Relaxed structures from a DFT study of gaseous POF3; name: phosphoryl fluoride

They can include metastable forms and fragments. An ion may have rearranged or come apart. Learned potentials proposed many of the starting structures.

The neutral form of POF3 (3 F, 1 O and 1 P atoms, singlet), relaxed in ωB97X-D3(BJ):
5
pbc="F F F"
P -0.064 -0.114 -0.011
O -0.765 -1.364 -0.133
F -0.906 1.169 -0.084
F 0.719 0.123 1.289
F 1.015 0.186 -1.061

The cation of POF3 (3 F, 1 O and 1 P atoms, charge +1, doublet), relaxed in ωB97X-D3(BJ):
5
pbc="F F F"
P 0 0.013 -0.011
O -0.574 -1.447 -0.095
F -1.07 1.041 -0.158
F 0.631 0.116 1.336
F 1.013 0.277 -1.072

The anion of POF3 (3 F, 1 O and 1 P atoms, charge -1, doublet), relaxed in ωB97X-D3(BJ):
5
pbc="F F F"
P 0.206 -0.129 0.016
O -0.597 -1.355 -0.209
F -0.736 1.18 0.012
F 0.343 -0.002 1.715
F 0.783 0.306 -1.534
